Relaxed surfaces of GaCu3Pt2Ir6S16 (I-42m)

Miller indices refer to the conventional cell with roughly a = 9.9 Å, c = 19.7 Å. A slab's termination, or an adsorbate's site, needn't be the most stable one. Unless it was free, the lattice is the bulk crystal's, which may come from another functional.

A (001) slab (12 Cu, 4 Ga, 24 Ir, 8 Pt and 64 S atoms), relaxed in r2SCAN with the first 58 atoms held:
112
Lattice="9.9341 0 0 0 9.9341 0 0 0 34.1768" pbc="T T F"
Cu 2.476 2.476 12.13
Cu 7.458 7.458 12.13
S 6.316 1.332 13.261
S 8.602 3.618 13.261
S 1.332 6.316 13.261
S 3.618 8.602 13.261
Ir 8.697 1.237 13.375
Pt 6.206 3.728 13.38
Pt 3.728 6.206 13.38
Ir 1.237 8.697 13.375
S 1.131 1.131 13.474
S 3.806 3.806 13.485
S 6.128 6.128 13.485
S 8.803 8.803 13.474
Cu 4.967 0 14.609
Cu 0 4.967 14.609
S 8.773 1.161 15.734
S 6.098 3.836 15.744
S 3.836 6.098 15.744
S 1.161 8.773 15.734
Pt 1.239 1.239 15.839
Ir 3.73 3.73 15.843
Ir 6.204 6.204 15.843
Pt 8.695 8.695 15.839
S 3.635 1.349 15.958
S 1.349 3.635 15.958
S 8.585 6.299 15.958
S 6.299 8.585 15.958
Cu 7.443 2.491 17.088
Cu 2.491 7.443 17.088
S 1.376 1.376 18.235
S 3.596 3.596 18.202
S 6.338 6.338 18.202
S 8.558 8.558 18.235
Ir 3.74 1.228 18.345
Ir 1.228 3.74 18.345
Ir 8.706 6.195 18.345
Ir 6.195 8.706 18.345
S 6.088 1.127 18.435
S 8.807 3.846 18.435
S 1.127 6.088 18.435
S 3.846 8.807 18.435
Ga 0 0 19.573
Ga 4.967 4.967 19.573
S 3.846 1.127 20.712
S 1.127 3.846 20.712
S 8.807 6.088 20.712
S 6.088 8.807 20.712
Ir 6.195 1.228 20.802
Ir 8.706 3.74 20.802
Ir 1.228 6.195 20.802
Ir 3.74 8.706 20.802
S 8.558 1.376 20.912
S 6.338 3.596 20.944
S 3.596 6.338 20.944
S 1.376 8.558 20.912
Cu 2.491 2.491 22.058
Cu 7.443 7.443 22.058
Cu 7.444 2.49 7.967
S 1.357 1.369 8.308
S 3.6 3.588 8.294
S 6.346 6.334 8.294
S 8.565 8.577 8.308
S 6.01 1.048 8.5
Ir 3.684 1.229 8.524
Ir 1.276 3.732 8.523
S 8.886 3.924 8.5
S 1.139 6.101 8.479
Ir 8.706 6.25 8.524
Ir 6.202 8.658 8.523
S 3.833 8.795 8.479
Ga 4.96 4.974 9.564
Ga 0.007 9.927 9.608
S 3.844 1.103 10.778
S 1.116 3.858 10.778
S 8.831 6.09 10.778
S 6.076 8.818 10.778
Ir 6.171 1.205 10.894
Ir 8.729 3.763 10.894
Ir 1.213 6.179 10.888
Ir 3.755 8.721 10.888
S 8.563 1.371 11.015
S 6.335 3.599 10.982
S 3.597 6.337 10.986
S 1.372 8.562 11.017
S 6.294 1.357 23.2
S 8.577 3.64 23.2
S 1.36 6.3 23.198
S 3.634 8.574 23.198
Pt 8.693 1.241 23.313
Ir 6.186 3.748 23.314
S 3.86 3.844 23.338
S 6.09 6.074 23.338
Ir 3.756 6.179 23.302
Pt 1.227 8.707 23.305
S 1.142 1.162 23.412
S 8.772 8.792 23.412
Cu 0.007 4.976 24.554
Cu 4.959 9.927 24.554
S 8.793 1.141 25.696
Ir 1.264 1.308 25.656
Pt 3.723 3.667 25.699
S 6.133 3.801 25.713
S 3.907 6.027 25.693
Pt 6.267 6.211 25.699
Ir 8.626 8.67 25.656
S 1.036 8.899 25.697
S 3.589 1.355 25.805
S 1.377 3.604 25.793
S 8.579 6.345 25.805
S 6.33 8.557 25.793
Cu 2.47 7.464 26.218

A (001) slab (12 Cu, 4 Ga, 24 Ir, 8 Pt and 64 S atoms), relaxed in r2SCAN with the first 56 atoms held:
112
Lattice="9.9341 0 0 0 9.9341 0 0 0 33.0461" pbc="T T F"
S 1.376 1.376 12.134
S 3.596 3.596 12.102
S 6.338 6.338 12.102
S 8.558 8.558 12.134
Ir 3.74 1.228 12.244
Ir 1.228 3.74 12.244
Ir 8.706 6.195 12.244
Ir 6.195 8.706 12.244
S 6.088 1.127 12.334
S 8.807 3.846 12.334
S 1.127 6.088 12.334
S 3.846 8.807 12.334
Ga 0 0 13.473
Ga 4.967 4.967 13.473
S 3.846 1.127 14.611
S 1.127 3.846 14.611
S 8.807 6.088 14.611
S 6.088 8.807 14.611
Ir 6.195 1.228 14.702
Ir 8.706 3.74 14.702
Ir 1.228 6.195 14.702
Ir 3.74 8.706 14.702
S 8.558 1.376 14.811
S 6.338 3.596 14.844
S 3.596 6.338 14.844
S 1.376 8.558 14.811
Cu 2.491 2.491 15.958
Cu 7.443 7.443 15.958
S 6.299 1.349 17.088
S 8.585 3.635 17.088
S 1.349 6.299 17.088
S 3.635 8.585 17.088
Pt 8.695 1.239 17.208
Ir 6.204 3.73 17.203
Ir 3.73 6.204 17.203
Pt 1.239 8.695 17.208
S 1.161 1.161 17.313
S 3.836 3.836 17.302
S 6.098 6.098 17.302
S 8.773 8.773 17.313
Cu 4.967 0 18.437
Cu 0 4.967 18.437
S 8.803 1.131 19.572
S 6.128 3.806 19.561
S 3.806 6.128 19.561
S 1.131 8.803 19.572
Ir 1.237 1.237 19.671
Pt 3.728 3.728 19.666
Pt 6.206 6.206 19.666
Ir 8.697 8.697 19.671
S 3.618 1.332 19.785
S 1.332 3.618 19.785
S 8.602 6.316 19.785
S 6.316 8.602 19.785
Cu 7.458 2.476 20.916
Cu 2.476 7.458 20.916
S 6.347 1.37 7.315
S 8.564 3.587 7.315
S 3.833 3.833 7.333
S 6.102 6.102 7.333
S 1.37 6.347 7.315
S 3.587 8.564 7.315
S 1.113 1.113 7.355
Ir 8.661 1.273 7.42
Pt 6.225 3.709 7.385
Pt 3.709 6.225 7.385
Ir 1.273 8.661 7.42
S 8.821 8.821 7.355
Cu 4.967 0 8.499
Cu 0 4.967 8.499
S 8.79 1.144 9.648
S 1.144 8.79 9.648
Pt 1.236 1.236 9.739
Ir 3.751 3.751 9.735
S 6.076 3.858 9.701
S 3.858 6.076 9.701
Ir 6.183 6.183 9.735
Pt 8.698 8.698 9.739
S 3.635 1.362 9.847
S 1.362 3.635 9.847
S 8.572 6.299 9.847
S 6.299 8.572 9.847
Cu 7.433 2.502 10.989
Cu 2.502 7.433 10.989
S 1.373 1.373 22.032
S 8.561 8.561 22.032
S 3.6 3.6 22.077
S 6.334 6.334 22.077
Ir 3.761 1.21 22.16
Ir 1.21 3.761 22.16
Ir 8.724 6.173 22.16
Ir 6.173 8.724 22.16
S 6.091 1.116 22.26
S 8.818 3.843 22.26
S 1.116 6.091 22.26
S 3.843 8.818 22.26
Ga 0 0 23.426
Ga 4.967 4.967 23.486
S 3.909 1.063 24.556
Ir 6.239 1.265 24.551
Ir 8.669 3.695 24.551
S 1.063 3.909 24.556
S 8.871 6.025 24.556
Ir 1.265 6.239 24.551
Ir 3.695 8.669 24.551
S 6.025 8.871 24.556
S 8.575 1.359 24.771
S 6.335 3.6 24.794
S 3.6 6.335 24.794
S 1.359 8.575 24.771
Cu 2.501 2.501 25.122
Cu 7.433 7.433 25.122

A (112) slab (12 Cu, 4 Ga, 24 Ir, 8 Pt and 64 S atoms), relaxed in r2SCAN with the first 44 atoms held:
112
Lattice="12.1621 0 0 0 14.049 0 0 0 25.0625" pbc="T T F"
S 8.136 0 10.533
S 8.105 7.024 10.52
S 2.018 3.5 10.568
S 2.018 10.549 10.568
S 2.202 0 10.677
S 4.97 1.642 10.677
S 11.065 1.922 10.681
S 8.286 3.516 10.668
S 11.06 5.102 10.688
S 4.979 5.425 10.683
S 2.186 7.024 10.718
S 4.979 8.624 10.683
S 11.06 8.947 10.688
S 8.286 10.533 10.668
S 11.065 12.127 10.681
S 4.97 12.407 10.677
Cu 0.006 0 11.454
Cu 6.076 3.523 11.459
Cu 12.156 7.024 11.471
Cu 6.076 10.526 11.459
Pt 4.044 0 12.168
Ir 10.134 3.513 12.154
Ir 4.049 7.024 12.168
Ir 10.134 10.536 12.154
Ga 8.105 0 12.894
Cu 2.024 3.512 12.894
Ga 8.105 7.024 12.894
Cu 2.024 10.537 12.894
S 5.888 0 13.709
S 3.118 1.617 13.683
S 9.198 1.946 13.668
S 11.99 3.524 13.663
S 9.224 5.086 13.686
S 3.132 5.408 13.664
S 5.866 7.024 13.685
S 3.132 8.641 13.664
S 9.224 8.963 13.686
S 11.99 10.525 13.663
S 9.198 12.103 13.668
S 3.118 12.432 13.683
S 0.026 0 13.772
S 6.066 3.516 13.806
S 12.155 7.024 13.8
S 6.066 10.533 13.806
S 7.219 1.596 7.941
S 7.219 12.453 7.941
S 10.012 0 7.993
S 1.103 1.893 7.986
Cu 6.065 3.415 8.034
S 3.899 3.52 7.987
S 1.065 5.131 7.972
S 4.065 7.024 8.04
S 9.991 7.024 8.001
S 1.065 8.918 7.972
S 3.899 10.529 7.987
Cu 6.065 10.634 8.034
S 1.103 12.156 7.986
S 4.083 0 8.078
S 10.114 3.501 8.07
S 7.119 5.334 8.059
S 7.119 8.715 8.059
S 10.114 10.548 8.07
Ga 0.025 0 8.399
Ga 12.158 7.024 8.488
Pt 6.085 0 9.329
Ir 3.077 1.78 9.314
Ir 9.121 1.763 9.32
Ir 12.149 3.511 9.315
Ir 9.072 5.233 9.297
Pt 3.037 5.268 9.311
Ir 6.086 7.024 9.257
Pt 3.037 8.781 9.311
Ir 9.072 8.816 9.297
Ir 12.149 10.538 9.315
Ir 3.077 12.269 9.314
Ir 9.121 12.286 9.32
Ir 2.035 0 15.034
Pt 2.035 7.024 15.045
Ir 5.057 1.762 15.053
Pt 11.153 1.758 15.056
Ir 8.088 3.513 15.065
Ir 5.058 5.264 15.058
Ir 11.151 5.264 15.053
Ir 5.058 8.785 15.058
Ir 11.151 8.785 15.053
Ir 8.088 10.536 15.065
Ir 5.057 12.287 15.053
Pt 11.153 12.291 15.056
S 4.04 0 16.305
S 10.135 3.516 16.306
S 4.052 7.024 16.311
S 10.135 10.533 16.306
S 0.947 1.59 16.41
S 6.989 1.924 16.415
S 4.237 3.506 16.382
S 6.995 5.097 16.417
S 0.927 5.345 16.391
S 10.239 7.024 16.377
S 0.927 8.704 16.391
S 6.995 8.952 16.417
S 4.237 10.543 16.382
S 6.989 12.125 16.415
S 0.947 12.459 16.41
S 10.258 0 16.489
Cu 2.044 3.485 16.701
Cu 8.066 7.024 16.727
Cu 2.044 10.564 16.701
Cu 8.058 0 16.777
Ir 0.011 0 17.7
Ir 6.049 3.51 17.738
Pt 0.032 7.024 17.71
Ir 6.049 10.539 17.738

A (114) slab (18 Cu, 6 Ga, 36 Ir, 12 Pt and 96 S atoms), relaxed in r2SCAN with the first 86 atoms held:
168
Lattice="14.049 0 0 7.0245 17.2031 0 0 0 29.4165" pbc="T T F"
S 3.5 0.76 11.965
S 10.549 0.76 11.965
S 14.049 0.897 12.129
Ir 7.024 4.999 12.131
Pt 14.049 4.999 12.125
S 14.049 9.085 12.132
Ga 7.024 11.46 12.133
Ga 14.049 11.46 12.133
Ir 10.537 13.619 12.112
Ir 17.561 13.619 12.112
Cu 7.024 15.771 12.129
Cu 14.049 15.754 12.141
S 7.024 0.869 12.162
S 7.024 9.099 12.163
S 10.541 9.233 12.313
S 17.557 9.233 12.313
S 1.642 3.507 13.051
S 5.425 3.513 13.06
S 8.624 3.513 13.06
S 12.407 3.507 13.051
Ir 5.249 7.882 13.157
Ir 8.8 7.882 13.157
Ir 12.273 7.883 13.156
Ir 15.825 7.883 13.156
S 5.079 12.232 13.226
S 8.97 12.232 13.226
S 12.11 12.251 13.253
S 15.988 12.251 13.253
S 7.024 6.515 13.948
S 14.049 6.54 13.971
Pt 14.049 2.137 14.148
S 3.516 6.636 14.148
S 10.533 6.636 14.148
Ir 7.024 2.141 14.15
Cu 3.523 4.289 14.158
Cu 10.526 4.289 14.158
Ir 10.537 10.719 14.161
Ir 17.561 10.719 14.161
S 10.549 14.867 14.153
S 17.549 14.867 14.153
Cu 10.537 17.193 14.16
Cu 17.561 17.193 14.16
S 7.024 15.017 14.321
S 14.049 14.976 14.337
S 5.102 9.245 15.092
S 8.947 9.245 15.092
S 12.127 9.252 15.087
S 15.971 9.252 15.087
Pt 8.777 13.615 15.183
Ir 12.299 13.613 15.179
Ir 15.799 13.613 15.179
Pt 19.321 13.615 15.183
S 1.617 0.759 15.268
S 5.408 0.778 15.254
S 8.641 0.778 15.254
S 12.432 0.759 15.268
S 10.549 12.226 16.019
S 17.549 12.226 16.019
S 7.024 3.349 16.186
S 14.049 3.362 16.217
Ga 7.024 5.723 16.187
Ga 14.049 5.723 16.187
Ir 3.513 7.883 16.166
Ir 10.536 7.883 16.166
Cu 7.024 10.017 16.195
Cu 14.049 10.034 16.183
S 7.024 12.335 16.216
S 14.049 12.364 16.183
Ir 7.024 16.466 16.185
Pt 14.049 16.466 16.179
S 3.516 3.497 16.367
S 10.533 3.497 16.367
S 8.624 14.98 17.114
S 12.407 14.974 17.105
S 15.691 14.974 17.105
S 19.474 14.98 17.114
Ir 1.776 2.145 17.211
Ir 5.249 2.146 17.21
Ir 8.8 2.146 17.21
Ir 12.273 2.145 17.211
S 5.086 6.515 17.307
S 8.963 6.515 17.307
S 12.103 6.496 17.28
S 15.995 6.496 17.28
S 7.024 0.803 18.025
S 14.049 0.779 18.002
S 12.243 12.021 7.307
S 15.855 12.021 7.307
Ir 14.049 10.938 8.012
S 14.049 14.84 8.08
S 7.024 14.765 8.221
S 10.483 14.892 8.273
S 17.615 14.892 8.273
S 12.521 9.303 9.01
S 15.577 9.303 9.01
Ir 12.273 13.556 9.069
Ir 15.825 13.556 9.069
S 1.894 0.741 9.22
S 5.125 0.706 9.201
S 8.924 0.706 9.201
S 12.155 0.741 9.22
Ir 8.764 13.582 9.234
Ir 19.334 13.582 9.234
Ga 7.024 16.795 9.184
Ga 14.049 16.725 9.256
S 14.049 12.269 9.836
S 7.024 12.147 9.954
Ir 14.049 8.041 10.141
S 10.562 12.342 10.122
S 17.536 12.342 10.122
Ir 10.513 16.441 10.116
Ir 17.585 16.441 10.116
S 3.508 3.4 10.165
S 10.541 3.4 10.165
S 7.024 3.53 10.283
S 14.049 3.517 10.294
Cu 11.025 10.176 10.365
Cu 17.073 10.176 10.365
Cu 3.451 5.47 10.814
Cu 10.598 5.47 10.814
S 8.968 14.958 11.024
S 12.135 14.972 11.021
S 15.963 14.972 11.021
S 19.13 14.958 11.024
Pt 5.266 2.134 11.116
Pt 8.783 2.134 11.116
Ir 1.773 2.162 11.131
Ir 12.276 2.162 11.131
S 12.468 6.535 11.182
S 15.63 6.535 11.182
S 5.342 6.407 11.323
S 8.707 6.407 11.323
Cu 10.521 15.944 17.713
Cu 17.577 15.944 17.713
Cu 10.035 11.303 17.96
Cu 18.063 11.303 17.96
Pt 14.049 13.632 18.102
S 3.509 0.92 18.189
S 10.54 0.92 18.189
Ir 3.48 5.01 18.227
Ir 10.569 5.01 18.227
S 10.498 9.138 18.213
S 17.6 9.138 18.213
Ir 7.024 13.499 18.174
S 7.024 9.184 18.364
S 14.049 9.352 18.43
S 1.9 3.528 19.134
S 5.068 3.516 19.135
S 8.981 3.516 19.135
S 12.149 3.528 19.134
Pt 12.325 7.937 19.18
Pt 15.773 7.937 19.18
Ir 5.295 7.904 19.251
Ir 8.754 7.904 19.251
S 5.463 12.239 19.317
S 8.586 12.239 19.317
Cu 7.024 4.364 19.741
Cu 14.049 4.614 19.769
Ir 3.479 2.19 20.066
Ir 10.57 2.19 20.066
S 3.481 6.565 20.079
S 10.568 6.565 20.079
S 7.024 6.505 20.151
S 14.049 6.767 20.243
Pt 7.024 10.737 20.192
S 5.423 9.245 21.175
S 8.626 9.245 21.175
Pt 7.024 7.984 22.129
